Relaxed surfaces of Sr2Ni5Ge3 (R-3m)

Miller indices refer to the conventional cell with roughly a = 4.1 Å, c = 37.0 Å. A slab's termination, or an adsorbate's site, needn't be the most stable one. Unless it was free, the lattice is the bulk crystal's, which may come from another functional.

A (0001) slab (6 Ge, 10 Ni and 4 Sr atoms), relaxed in r2SCAN with the first 8 atoms held:
20
Lattice="4.0528 0 0 0 7.0196 0 0 0 27.7472" pbc="T T F"
Ni 0 0 11.223
Ni 2.026 3.51 11.223
Ni 2.026 1.17 12.242
Ni 0 4.68 12.242
Ge 0 2.34 12.56
Ge 2.026 5.85 12.56
Sr 0 0 14.747
Sr 2.026 3.51 14.747
Sr 0 7.015 7.965
Ge 2.026 1.249 9.88
Ge 0 4.609 9.866
Ni 2.026 5.851 10.184
Ni 0 2.331 10.253
Ni 0 2.342 16.972
Ni 2.026 5.837 17.19
Ge 2.026 1.165 17.384
Ge 0 4.673 17.39
Ni 0 0.014 17.662
Ni 2.026 3.484 17.778
Sr 0 2.345 19.767

A (0001) slab (3 Ge, 5 Ni and 2 Sr atoms), relaxed in r2SCAN with the first 4 atoms held:
10
Lattice="4.0528 0 0 -2.0264 3.5098 0 0 0 25.439" pbc="T T F"
Ni 0 0 11.223
Ni 2.026 1.17 12.242
Ge 0 2.34 12.56
Sr 0 0 14.747
Sr 0 0 7.825
Ge 2.026 1.17 9.883
Ni 0 2.34 10.205
Ni 0 2.34 17.082
Ge 2.026 1.17 17.407
Ni 0 0 17.628

A (1 0 -1 10) slab (15 Ge, 25 Ni and 10 Sr atoms), relaxed in r2SCAN:
50
Lattice="4.0528 0 0 0 17.0096 0 0 0 27.5864" pbc="T T F"
Ni 0 3.726 8.13
Ni 0 13.494 8.269
Sr 2.026 1.126 8.401
Ge 2.026 4.653 8.602
Sr 2.026 10.948 8.727
Ge 2.026 14.501 8.701
Ge 2.026 7.669 8.807
Ni 0 6.077 9.013
Ni 0 15.685 9.254
Ni 0 8.429 9.715
Ni 2.026 6.056 10.522
Ni 2.026 16.023 10.527
Sr 0 3.553 11.06
Ge 0 0.078 11.154
Ge 0 10.246 11.167
Ni 2.026 8.465 11.309
Sr 0 13.439 11.26
Ge 0 6.762 11.458
Ni 2.026 1.092 11.802
Ni 2.026 10.801 12.253
Ni 0 8.597 12.879
Ni 0 1.396 13.131
Ge 2.026 12.696 13.65
Ge 2.026 2.414 13.793
Sr 2.026 5.932 13.797
Ni 0 10.919 13.793
Sr 2.026 15.905 13.79
Ge 2.026 9.142 13.936
Ni 0 3.432 14.455
Ni 0 13.241 14.708
Ni 2.026 11.037 15.333
Ni 2.026 3.736 15.784
Ge 0 15.076 16.129
Sr 0 8.398 16.327
Ni 2.026 13.373 16.277
Ge 0 4.75 16.432
Ge 0 11.592 16.419
Sr 0 1.275 16.526
Ni 2.026 5.814 17.059
Ni 2.026 15.782 17.064
Ni 0 13.409 17.872
Ni 0 6.153 18.332
Ni 0 15.761 18.574
Ge 2.026 14.169 18.779
Ge 2.026 7.337 18.886
Sr 2.026 10.89 18.86
Ge 2.026 0.175 18.984
Sr 2.026 3.702 19.185
Ni 0 8.344 19.317
Ni 0 1.102 19.456

A (10-17) slab (24 Ge, 40 Ni and 16 Sr atoms), relaxed in r2SCAN:
80
Lattice="8.1056 0 0 -2.0264 14.8163 0 0 0 27.0997" pbc="T T F"
Ni 2.027 0.776 8.17
Ge 0.087 2.184 8.162
Ge 3.967 2.185 8.162
Sr 0.004 5.408 8.589
Sr 4.048 5.409 8.59
Ni 2.027 7.991 8.581
Ni 6.079 7.985 8.558
Ni 6.08 2.583 9.054
Ge -0.002 8.91 9.157
Ge 4.055 8.913 9.156
Ni 2.027 2.886 9.311
Sr -0.001 12.514 9.354
Sr 4.054 12.526 9.402
Ni -0.027 0.313 9.492
Ni 4.08 0.314 9.492
Ni 2.028 10.01 9.883
Ni 6.078 9.984 9.899
Ge 2.026 0.73 10.522
Ge 6.08 0.764 10.568
Ni -0.077 2.561 10.73
Ni 4.131 2.56 10.73
Ge 6.079 4.2 10.821
Ge 2.026 4.444 10.944
Ni 0 10.11 11.209
Ni 4.052 10.11 11.21
Sr 6.079 7.387 11.477
Sr 2.026 7.511 11.545
Ni -0.035 4.685 12.04
Ni 4.087 4.685 12.038
Ge 2.026 11.041 12.015
Ge 6.079 11.027 12.022
Ni 2.027 2.391 12.151
Ni 6.08 2.327 12.323
Sr 2.015 14.395 12.655
Sr 6.091 14.392 12.655
Ni 0 11.896 12.859
Ni 4.053 11.894 12.859
Ge 0.035 2.714 13.354
Ge 4.019 2.715 13.354
Ni 2.027 4.507 13.523
Ni 6.079 4.489 13.577
Ge -0.035 6.282 13.746
Ge 4.087 6.281 13.745
Ni 2.027 11.919 14.24
Ni 6.079 11.917 14.241
Sr -0.012 9.42 14.445
Sr 4.064 9.418 14.445
Ni 2.026 6.669 14.777
Ni 6.078 6.606 14.949
Ni 0.035 4.311 15.06
Ni 4.018 4.311 15.061
Ge 0 12.785 15.077
Ge 4.053 12.771 15.084
Sr 6.08 1.485 15.555
Sr 2.027 1.609 15.623
Ni 2.027 13.702 15.89
Ni 6.079 13.702 15.891
Ge 6.08 4.552 16.156
Ge 2.026 4.797 16.279
Ni 0.077 6.435 16.37
Ni 3.974 6.436 16.37
Ge 2.026 8.232 16.532
Ge 6.079 8.266 16.578
Ni 0.001 13.829 17.201
Ni 4.052 13.802 17.217
Ni 0.027 8.683 17.608
Ni 4.025 8.683 17.608
Sr 2.025 11.286 17.697
Sr 6.08 11.298 17.746
Ni 6.078 6.11 17.788
Ge 0.002 0.086 17.943
Ge 4.051 0.083 17.944
Ni 2.026 6.413 18.046
Ni 2.027 1.011 18.542
Ni 6.079 1.005 18.519
Sr -0.004 3.588 18.51
Sr 4.058 3.588 18.509
Ge -0.087 6.812 18.937
Ge 4.138 6.812 18.938
Ni 6.079 8.221 18.929

A (0 1 -1 11) slab (30 Ge, 50 Ni and 20 Sr atoms), relaxed in r2SCAN:
100
Lattice="8.1056 0 0 2.0264 17.8346 0 0 0 27.5495" pbc="T T F"
Ge 8.106 0.218 7.986
Ge 4.052 9.85 8.38
Ge 8.105 9.841 8.38
Sr 1.993 2.786 8.762
Sr 6.111 2.786 8.763
Ni 4.048 17.278 8.787
Ni 8.107 17.278 8.786
Sr 2.023 12.455 8.89
Sr 6.079 12.456 8.887
Ni 2.026 8.993 9.04
Ni 6.077 8.996 9.042
Ni 2.024 15.941 9.004
Ni 6.081 16.091 9.011
Ni 2.027 6.283 9.232
Ni 6.076 6.28 9.233
Ni 4.052 7.673 9.312
Ni 8.104 7.675 9.336
Ge 4.051 5.14 9.469
Ge 8.105 5.154 9.511
Ge 4.047 15.225 9.914
Ge 8.109 15.207 9.904
Ge 2.024 7.7 11.01
Ge 6.081 7.699 11.01
Ni 2.024 14.599 11.022
Ni 6.078 14.621 10.968
Sr 4.052 0.233 11.097
Sr 8.104 0.202 11.151
Ni 4.052 3.628 11.333
Ni 4.052 13.298 11.342
Ni 8.103 13.281 11.332
Ni 8.105 3.648 11.386
Ni 4.053 6.537 11.44
Ni 2.03 5.089 11.46
Ni 6.074 5.089 11.461
Ni 8.105 6.539 11.478
Sr 4.054 10.046 11.565
Sr 8.104 10.049 11.567
Ge 2.027 2.585 11.963
Ge 6.077 2.585 11.963
Ge 2.024 12.708 12.476
Ge 6.08 12.74 12.459
Ge 4.053 5.11 13.23
Ge 8.105 5.124 13.279
Sr 4.048 15.471 13.439
Sr 8.109 15.466 13.435
Ni 4.06 12.159 13.552
Ni 8.097 12.156 13.564
Ni 2.027 1.07 13.742
Ni 6.078 1.071 13.741
Ni 4.053 2.587 13.758
Ni 8.106 2.584 13.791
Ni 2.026 4.101 13.808
Ni 6.08 4.101 13.808
Ni 2.019 10.847 13.998
Ni 6.088 10.85 13.986
Sr 2.031 7.535 14.111
Sr 6.076 7.54 14.114
Ge 4.053 0.047 14.27
Ge 8.105 0.062 14.319
Ge 4.055 10.297 15.074
Ge 8.104 10.266 15.091
Ge 2.026 2.587 15.586
Ge 6.082 2.586 15.586
Sr 2.026 12.96 15.985
Sr 6.08 12.957 15.983
Ni 2.022 0.082 16.09
Ni 6.084 0.082 16.089
Ni 2.027 16.469 16.11
Ni 6.079 16.467 16.071
Ni 4.053 1.523 16.164
Ni 8.106 1.543 16.216
Ni 2.027 9.708 16.207
Ni 6.082 9.725 16.218
Sr 4.054 4.97 16.398
Sr 8.106 4.938 16.452
Ni 4.055 8.407 16.527
Ge 4.055 15.306 16.539
Ge 8.104 15.307 16.539
Ni 8.107 8.385 16.582
Ge 2.032 7.781 17.635
Ge 6.076 7.799 17.646
Ge 4.053 0.017 18.038
Ge 8.108 0.031 18.081
Ni 2.027 15.332 18.237
Ni 6.081 15.331 18.213
Ni 4.052 16.723 18.317
Ni 8.109 16.726 18.316
Ni 8.104 6.915 18.538
Ni 4.056 7.064 18.545
Ni 4.053 14.013 18.509
Ni 8.108 14.01 18.507
Sr 4.057 10.551 18.659
Sr 8.106 10.55 18.663
Sr 2.059 2.385 18.788
Sr 6.048 2.385 18.787
Ni 2.031 5.728 18.763
Ni 6.078 5.728 18.764
Ge 2.028 13.156 19.17
Ge 6.08 13.165 19.17
Ge 4.052 4.953 19.563
